Relaxed crystal structures

Zr2O2N (P-3m1), relaxed in r2SCAN:
{"group": "P-3m1", "cell": {"a": 3.363, "c": 6.002}, "sites": [["N", "1a", 0, 0, 0], ["Zr", "2d", "1/3", "2/3", 0.223], ["O", "2d", "1/3", "2/3", 0.6359]]}

Zr6O2N5 (R-3m), relaxed in r2SCAN:
{"group": "R-3m", "cell": {"a": 3.266, "c": 51.143}, "sites": [["N", "3a", 0, 0, 0], ["Zr", "6c", 0, 0, 0.3593], ["N", "6c", 0, 0, 0.7179], ["Zr", "6c", 0, 0, 0.0769], ["N", "6c", 0, 0, 0.4374], ["Zr", "6c", 0, 0, 0.796], ["O", "6c", 0, 0, 0.1473]]}

Zr6ON6 (R3m), relaxed in r2SCAN:
{"group": "R3m", "cell": {"a": 3.319, "c": 49.293}, "sites": [["N", "3a", 0, 0, 0], ["Zr", "3a", 0, 0, 0.3602], ["Zr", "3a", 0, 0, 0.6397], ["N", "3a", 0, 0, 0.7192], ["N", "3a", 0, 0, 0.28], ["Zr", "3a", 0, 0, 0.0778], ["Zr", "3a", 0, 0, 0.9212], ["N", "3a", 0, 0, 0.4395], ["N", "3a", 0, 0, 0.5616], ["Zr", "3a", 0, 0, 0.8004], ["Zr", "3a", 0, 0, 0.1972], ["O", "3a", 0, 0, 0.1475], ["N", "3a", 0, 0, 0.8482]]}

Zr6ON6 (R3m), relaxed in r2SCAN:
{"group": "R3m", "cell": {"a": 3.301, "c": 49.973}, "sites": [["N", "3a", 0, 0, 0], ["Zr", "3a", 0, 0, 0.6936], ["Zr", "3a", 0, 0, 0.3053], ["N", "3a", 0, 0, 0.3837], ["N", "3a", 0, 0, 0.6158], ["Zr", "3a", 0, 0, 0.0781], ["Zr", "3a", 0, 0, 0.921], ["N", "3a", 0, 0, 0.44], ["N", "3a", 0, 0, 0.5607], ["Zr", "3a", 0, 0, 0.8008], ["Zr", "3a", 0, 0, 0.1974], ["O", "3a", 0, 0, 0.1474], ["N", "3a", 0, 0, 0.8477]]}

Zr6ON6 (P3m1), relaxed in r2SCAN:
{"group": "P3m1", "cell": {"a": 3.292, "c": 16.763}, "sites": [["N", "1a", 0, 0, 0], ["Zr", "1b", "1/3", "2/3", 0.0446], ["N", "1c", "2/3", "1/3", 0.1393], ["Zr", "1a", 0, 0, 0.2154], ["N", "1b", "1/3", "2/3", 0.2869], ["Zr", "1c", "2/3", "1/3", 0.3705], ["N", "1b", "1/3", "2/3", 0.4555], ["Zr", "1a", 0, 0, 0.5328], ["N", "1c", "2/3", "1/3", 0.6045], ["Zr", "1b", "1/3", "2/3", 0.6881], ["N", "1c", "2/3", "1/3", 0.7742], ["Zr", "1a", 0, 0, 0.8525], ["O", "1b", "1/3", "2/3", 0.8976]]}

Zr10ON10 (P3m1), relaxed in r2SCAN:
{"group": "P3m1", "cell": {"a": 3.254, "c": 27.813}, "sites": [["N", "1a", 0, 0, 0], ["Zr", "1b", "1/3", "2/3", 0.0275], ["N", "1c", "2/3", "1/3", 0.0856], ["Zr", "1a", 0, 0, 0.1309], ["N", "1b", "1/3", "2/3", 0.1751], ["Zr", "1c", "2/3", "1/3", 0.2257], ["N", "1b", "1/3", "2/3", 0.2771], ["Zr", "1a", 0, 0, 0.3232], ["N", "1c", "2/3", "1/3", 0.3677], ["Zr", "1b", "1/3", "2/3", 0.4186], ["N", "1c", "2/3", "1/3", 0.4697], ["Zr", "1a", 0, 0, 0.5159], ["N", "1b", "1/3", "2/3", 0.5604], ["Zr", "1c", "2/3", "1/3", 0.6112], ["N", "1b", "1/3", "2/3", 0.6624], ["Zr", "1a", 0, 0, 0.7087], ["N", "1c", "2/3", "1/3", 0.753], ["Zr", "1b", "1/3", "2/3", 0.8036], ["N", "1c", "2/3", "1/3", 0.8557], ["Zr", "1a", 0, 0, 0.9025], ["O", "1b", "1/3", "2/3", 0.932]]}

Zr8ON8 (R3m), relaxed in r2SCAN:
{"group": "R3m", "cell": {"a": 3.28, "c": 66.258}, "sites": [["N", "3a", 0, 0, 0], ["Zr", "3a", 0, 0, 0.3448], ["N", "3a", 0, 0, 0.7021], ["Zr", "3a", 0, 0, 0.0547], ["N", "3a", 0, 0, 0.4062], ["Zr", "3a", 0, 0, 0.7608], ["N", "3a", 0, 0, 0.4488], ["Zr", "3a", 0, 0, 0.135], ["N", "3a", 0, 0, 0.8208], ["Zr", "3a", 0, 0, 0.5074], ["N", "3a", 0, 0, 0.1947], ["Zr", "3a", 0, 0, 0.8811], ["N", "3a", 0, 0, 0.5662], ["Zr", "3a", 0, 0, 0.2538], ["N", "3a", 0, 0, 0.609], ["Zr", "3a", 0, 0, 0.9622], ["O", "3a", 0, 0, 0.3071]]}

Zr10ON10 (R3m), relaxed in r2SCAN:
{"group": "R3m", "cell": {"a": 3.272, "c": 82.197}, "sites": [["N", "3a", 0, 0, 0], ["Zr", "3a", 0, 0, 0.676], ["N", "3a", 0, 0, 0.362], ["Zr", "3a", 0, 0, 0.0442], ["N", "3a", 0, 0, 0.7256], ["Zr", "3a", 0, 0, 0.4094], ["N", "3a", 0, 0, 0.7599], ["Zr", "3a", 0, 0, 0.109], ["N", "3a", 0, 0, 0.4578], ["Zr", "3a", 0, 0, 0.8074], ["N", "3a", 0, 0, 0.1569], ["Zr", "3a", 0, 0, 0.5063], ["N", "3a", 0, 0, 0.8553], ["Zr", "3a", 0, 0, 0.2045], ["N", "3a", 0, 0, 0.5545], ["Zr", "3a", 0, 0, 0.9037], ["N", "3a", 0, 0, 0.252], ["Zr", "3a", 0, 0, 0.6022], ["N", "3a", 0, 0, 0.2865], ["Zr", "3a", 0, 0, 0.9692], ["O", "3a", 0, 0, 0.6453]]}

Zr10ON10 (R3m), relaxed in PBEsol:
{"group": "R3m", "cell": {"a": 3.25, "c": 81.422}, "sites": [["N", "3a", 0, 0, 0], ["Zr", "3a", 0, 0, 0.6762], ["N", "3a", 0, 0, 0.3621], ["Zr", "3a", 0, 0, 0.0443], ["N", "3a", 0, 0, 0.7261], ["Zr", "3a", 0, 0, 0.4096], ["N", "3a", 0, 0, 0.7599], ["Zr", "3a", 0, 0, 0.1092], ["N", "3a", 0, 0, 0.4581], ["Zr", "3a", 0, 0, 0.8077], ["N", "3a", 0, 0, 0.1571], ["Zr", "3a", 0, 0, 0.5065], ["N", "3a", 0, 0, 0.8557], ["Zr", "3a", 0, 0, 0.2049], ["N", "3a", 0, 0, 0.5547], ["Zr", "3a", 0, 0, 0.904], ["N", "3a", 0, 0, 0.2526], ["Zr", "3a", 0, 0, 0.6026], ["N", "3a", 0, 0, 0.2867], ["Zr", "3a", 0, 0, 0.9695], ["O", "3a", 0, 0, 0.6458]]}

Zr10ON10 (P1), relaxed in r2SCAN:
{"group": "P1", "cell": {"a": 5.599, "b": 5.595, "c": 8.533, "alpha": 89.94, "beta": 83.65, "gamma": 80.19}, "sites": [["O", "1a", 0.3813, 0.7609, 0.0492], ["Zr", "1a", 0.7478, 0.5354, 0.0905], ["N", "1a", 0.1028, 0.3313, 0.141], ["Zr", "1a", 0.4609, 0.1021, 0.1773], ["N", "1a", 0.8139, 0.8554, 0.2353], ["Zr", "1a", 0.1797, 0.6498, 0.2747], ["N", "1a", 0.5476, 0.4126, 0.3143], ["Zr", "1a", 0.9138, 0.1764, 0.3575], ["N", "1a", 0.2764, 0.9555, 0.4094], ["Zr", "1a", 0.6325, 0.7223, 0.458], ["N", "1a", 0.0024, 0.502, 0.4985], ["Zr", "1a", 0.3678, 0.2717, 0.5399], ["N", "1a", 0.7246, 0.0387, 0.5916], ["Zr", "1a", 0.0875, 0.8211, 0.6476], ["N", "1a", 0.4521, 0.5882, 0.6875], ["Zr", "1a", 0.8121, 0.3499, 0.7337], ["N", "1a", 0.1879, 0.1414, 0.7678], ["Zr", "1a", 0.5498, 0.9102, 0.8226], ["N", "1a", 0.9009, 0.6707, 0.8606], ["Zr", "1a", 0.2545, 0.4454, 0.9045], ["N", "1a", 0.6224, 0.237, 0.9533]]}

Zr10ON10 (P3), relaxed in r2SCAN:
{"group": "P3", "cell": {"a": 5.578, "c": 28.902}, "sites": [["N", "3d", 0.3128, 0.9895, 0], ["Zr", "1b", "1/3", "2/3", 0.0373], ["Zr", "1a", 0, 0, 0.0425], ["O", "3d", 0.6331, 0.9677, 0.0869], ["Zr", "1c", "2/3", "1/3", 0.114], ["Zr", "1b", "1/3", "2/3", 0.1465], ["N", "3d", 0.356, 0.0347, 0.1684], ["Zr", "1a", 0, 0, 0.2036], ["Zr", "1c", "2/3", "1/3", 0.2166], ["N", "3d", 0.6874, 0.0178, 0.2604], ["Zr", "3d", 0.3289, -0.0074, 0.3043], ["N", "1a", 0, 0, 0.3479], ["N", "1b", "1/3", "2/3", 0.3484], ["N", "1c", "2/3", "1/3", 0.3479], ["Zr", "3d", 0.6671, 0.0011, 0.3966], ["N", "1a", 0, 0, 0.4455], ["N", "1b", "1/3", "2/3", 0.4455], ["N", "1c", "2/3", "1/3", 0.4454], ["Zr", "3d", 0.3331, -0.0005, 0.4906], ["N", "3d", 0.6665, 0.0002, 0.5355], ["Zr", "1a", 0, 0, 0.5824], ["Zr", "1b", "1/3", "2/3", 0.5824], ["Zr", "1c", "2/3", "1/3", 0.5826], ["N", "3d", 0.3342, 0.0007, 0.6289], ["Zr", "3d", 0.6666, -0.0013, 0.6747], ["N", "1a", 0, 0, 0.7201], ["N", "1b", "1/3", "2/3", 0.7201], ["N", "1c", "2/3", "1/3", 0.7209], ["Zr", "3d", 0.3301, -0.0035, 0.7663], ["N", "3d", 0.667, -0.0009, 0.8137], ["Zr", "1a", 0, 0, 0.8603], ["Zr", "1b", "1/3", "2/3", 0.8602], ["Zr", "1c", "2/3", "1/3", 0.8576], ["N", "3d", 0.331, -0.0023, 0.9029], ["Zr", "3d", 0.6678, 0.0117, 0.952]]}

Zr10ON10 (P1), relaxed in r2SCAN:
{"group": "P1", "cell": {"a": 5.561, "b": 5.561, "c": 29.144, "alpha": 91.83, "beta": 86.35, "gamma": 120}, "sites": [["N", "1a", 0.3128, 0.9895, 0], ["N", "1a", 0.0082, 0.3227, 0], ["N", "1a", 0.6749, 0.6849, 0], ["Zr", "1a", 0.3196, 0.6656, 0.037], ["Zr", "1a", 0.9846, -0.0009, 0.0422], ["O", "1a", 0.6035, 0.9666, 0.0866], ["O", "1a", 0.0021, 0.6647, 0.0866], ["O", "1a", 0.3039, 0.3655, 0.0866], ["Zr", "1a", 0.6274, 0.3323, 0.1135], ["Zr", "1a", 0.2835, 0.6656, 0.1457], ["N", "1a", 0.2985, 0.0335, 0.1678], ["N", "1a", 0.9081, 0.3201, 0.1678], ["N", "1a", 0.6215, 0.6429, 0.1678], ["Zr", "1a", 0.9311, -0.0011, 0.2028], ["Zr", "1a", 0.5936, 0.3322, 0.2156], ["N", "1a", 0.5988, 0.0159, 0.2594], ["N", "1a", 0.8949, 0.6683, 0.2594], ["N", "1a", 0.2426, 0.3118, 0.2594], ["Zr", "1a", 0.2269, -0.0083, 0.303], ["Zr", "1a", 0.9047, 0.3351, 0.303], ["Zr", "1a", 0.5613, 0.6696, 0.303], ["N", "1a", 0.8832, -0.0013, 0.3464], ["N", "1a", 0.5499, 0.3321, 0.3465], ["N", "1a", 0.2163, 0.6654, 0.347], ["Zr", "1a", 0.5342, -0.0003, 0.3949], ["Zr", "1a", 0.201, 0.3316, 0.3949], ["Zr", "1a", 0.866, 0.6648, 0.3949], ["N", "1a", 0.8508, -0.0013, 0.444], ["N", "1a", 0.5174, 0.332, 0.444], ["N", "1a", 0.184, 0.6654, 0.4441], ["Zr", "1a", 0.1692, -0.0014, 0.4884], ["Zr", "1a", 0.8361, 0.3321, 0.4883], ["Zr", "1a", 0.5025, 0.6655, 0.4884], ["N", "1a", 0.488, -0.0013, 0.532], ["N", "1a", 0.1545, 0.3321, 0.532], ["N", "1a", 0.8214, 0.6656, 0.532], ["Zr", "1a", 0.805, -0.0011, 0.5809], ["Zr", "1a", 0.4718, 0.3322, 0.5809], ["Zr", "1a", 0.1382, 0.6653, 0.5809], ["N", "1a", 0.4552, -0.0013, 0.6298], ["N", "1a", 0.1218, 0.3321, 0.6298], ["N", "1a", 0.7888, 0.6656, 0.6298], ["Zr", "1a", 0.1074, -0.001, 0.6739], ["Zr", "1a", 0.7737, 0.3322, 0.6742], ["Zr", "1a", 0.4406, 0.6654, 0.6739], ["N", "1a", 0.7594, -0.0014, 0.7177], ["N", "1a", 0.426, 0.3322, 0.7177], ["N", "1a", 0.0929, 0.6656, 0.7177], ["Zr", "1a", 0.409, -0.0022, 0.7666], ["Zr", "1a", 0.0775, 0.3323, 0.7666], ["Zr", "1a", 0.7431, 0.6664, 0.7666], ["N", "1a", 0.7271, -0.0013, 0.8154], ["N", "1a", 0.3932, 0.332, 0.8155], ["N", "1a", 0.0604, 0.6658, 0.8154], ["Zr", "1a", 0.0451, -0.0012, 0.8605], ["Zr", "1a", 0.7125, 0.3322, 0.8584], ["Zr", "1a", 0.3785, 0.6655, 0.8606], ["N", "1a", 0.363, -0.0024, 0.903], ["N", "1a", 0.0322, 0.3321, 0.903], ["N", "1a", 0.6977, 0.6668, 0.903], ["Zr", "1a", 0.683, 0.0106, 0.9523], ["Zr", "1a", 0.3575, 0.3303, 0.9523], ["Zr", "1a", 0.0027, 0.6558, 0.9523]]}
